Relaxed surfaces of Cr3B2 (P4/mbm)

Miller indices refer to the conventional cell with roughly a = 5.6 Å, c = 2.9 Å. A slab's termination, or an adsorbate's site, needn't be the most stable one. Unless it was free, the lattice is the bulk crystal's, which may come from another functional.

A (201) slab with N added as an adsorbate (B32Cr48N, net moment 0.2 μB), relaxed in r2SCAN with the first 40 atoms held:
81
Lattice="9.7403 0 0 3.3906 9.1339 0 0 0 21.1936" pbc="T T F"
B 4.79 2.621 5.875
B 8.959 3.661 5.908
B 11.356 7.188 5.875
B 5.784 8.228 5.908
Cr 3.941 0.641 6.147
Cr 6.809 3.44 6.146
Cr 10.506 5.208 6.147
Cr 3.634 8.007 6.146
Cr 6.292 1.039 6.227
Cr 3.117 5.606 6.227
Cr 1.411 1.013 6.261
Cr 7.977 5.58 6.261
B 10.377 3.079 6.625
B 4.781 4.153 6.608
B 7.202 7.646 6.625
B 11.346 8.72 6.608
Cr 8.79 1.638 6.702
Cr 2.841 3.081 6.698
Cr 5.615 6.205 6.702
Cr 9.407 7.648 6.698
B 3.056 1.36 7.938
B 7.215 2.392 7.941
B 9.622 5.927 7.938
B 4.041 6.959 7.941
Cr 5.052 2.331 8.095
Cr 8.8 3.939 8.095
Cr 11.618 6.898 8.095
Cr 5.625 8.506 8.095
Cr 6.339 4.419 8.304
Cr 11.224 4.417 8.292
Cr 8.049 8.984 8.292
Cr 12.904 8.986 8.304
Cr 7.093 0.351 8.621
Cr 1.07 1.981 8.607
Cr 3.918 4.918 8.621
Cr 7.636 6.548 8.607
B 8.659 1.887 8.817
B 3.077 2.908 8.82
B 5.484 6.454 8.817
B 9.643 7.475 8.82
B 1.362 0.196 9.875
B 5.521 1.205 9.873
B 7.915 4.751 9.875
B 2.346 5.781 9.86
Cr 3.37 1.102 10.065
Cr 7.083 2.744 10.073
Cr 9.919 5.686 10.08
Cr 3.912 7.317 10.071
Cr 4.656 3.236 10.399
Cr 9.52 3.243 10.396
Cr 6.339 7.805 10.398
Cr 11.238 7.821 10.375
Cr 9.137 0.793 10.613
Cr 2.203 3.742 10.592
Cr 5.926 5.33 10.613
Cr 8.781 8.278 10.599
B 6.97 0.707 10.751
B 1.407 1.75 10.777
B 3.772 5.267 10.773
B 7.938 6.299 10.755
Cr 11.924 6.098 11.944
Cr 1.618 0.005 11.983
Cr 5.388 1.444 11.975
Cr 8.133 4.583 11.999
B 10.338 4.599 11.973
B 7.209 9.126 12.044
B 6.202 3.491 12.109
B 3.057 8.095 12.073
Cr 3.06 1.995 12.379
Cr 9.599 6.656 12.436
Cr 7.9 2.068 12.471
Cr 4.699 6.623 12.466
Cr 10.773 8.803 12.546
Cr 10.316 2.474 12.638
Cr 4.154 4.213 12.615
Cr 7.059 7.01 12.561
B 9.41 0.488 12.818
B 6.177 5.032 12.824
B 8.624 8.563 12.786
B 1.939 4.261 12.939
N 2.489 3.185 13.636

A (201) slab with N added as an adsorbate (B32Cr48N, net moment 0.7 μB), relaxed in r2SCAN with the first 40 atoms held:
81
Lattice="9.7403 0 0 3.3906 9.1339 0 0 0 21.1936" pbc="T T F"
B 4.79 2.621 5.875
B 8.959 3.661 5.908
B 11.356 7.188 5.875
B 5.784 8.228 5.908
Cr 3.941 0.641 6.147
Cr 6.809 3.44 6.146
Cr 10.506 5.208 6.147
Cr 3.634 8.007 6.146
Cr 6.292 1.039 6.227
Cr 3.117 5.606 6.227
Cr 1.411 1.013 6.261
Cr 7.977 5.58 6.261
B 10.377 3.079 6.625
B 4.781 4.153 6.608
B 7.202 7.646 6.625
B 11.346 8.72 6.608
Cr 8.79 1.638 6.702
Cr 2.841 3.081 6.698
Cr 5.615 6.205 6.702
Cr 9.407 7.648 6.698
B 3.056 1.36 7.938
B 7.215 2.392 7.941
B 9.622 5.927 7.938
B 4.041 6.959 7.941
Cr 5.052 2.331 8.095
Cr 8.8 3.939 8.095
Cr 11.618 6.898 8.095
Cr 5.625 8.506 8.095
Cr 6.339 4.419 8.304
Cr 11.224 4.417 8.292
Cr 8.049 8.984 8.292
Cr 12.904 8.986 8.304
Cr 7.093 0.351 8.621
Cr 1.07 1.981 8.607
Cr 3.918 4.918 8.621
Cr 7.636 6.548 8.607
B 8.659 1.887 8.817
B 3.077 2.908 8.82
B 5.484 6.454 8.817
B 9.643 7.475 8.82
B 1.369 0.188 9.858
B 5.527 1.201 9.876
B 7.925 4.754 9.873
B 2.34 5.766 9.878
Cr 3.375 1.115 10.081
Cr 7.079 2.748 10.059
Cr 9.933 5.675 10.088
Cr 3.909 7.301 10.072
Cr 4.663 3.24 10.388
Cr 9.512 3.232 10.414
Cr 6.361 7.81 10.388
Cr 11.232 7.808 10.386
Cr 9.138 0.743 10.588
Cr 2.192 3.707 10.609
Cr 5.945 5.348 10.598
Cr 8.802 8.291 10.612
B 3.783 5.26 10.748
B 6.981 0.709 10.775
B 1.373 1.722 10.777
B 7.956 6.304 10.756
Cr 5.04 9.095 11.945
Cr 5.384 1.475 11.982
Cr 8.15 4.577 11.988
Cr 11.952 6.002 11.998
B 3.064 8.036 12.005
B 3.822 0.015 12.058
B 6.201 3.534 12.081
B 10.353 4.565 12.079
Cr 3.023 2.067 12.436
Cr 7.822 2.142 12.407
Cr 9.62 6.661 12.446
Cr 4.716 6.625 12.46
Cr 7.084 7.026 12.549
Cr 10.217 2.427 12.61
Cr 4.181 4.232 12.555
Cr 10.801 8.826 12.627
B 2.025 3.967 12.8
B 6.206 5.06 12.823
B 8.627 8.58 12.791
B 9.573 0.301 12.979
N 8.756 1.177 13.674
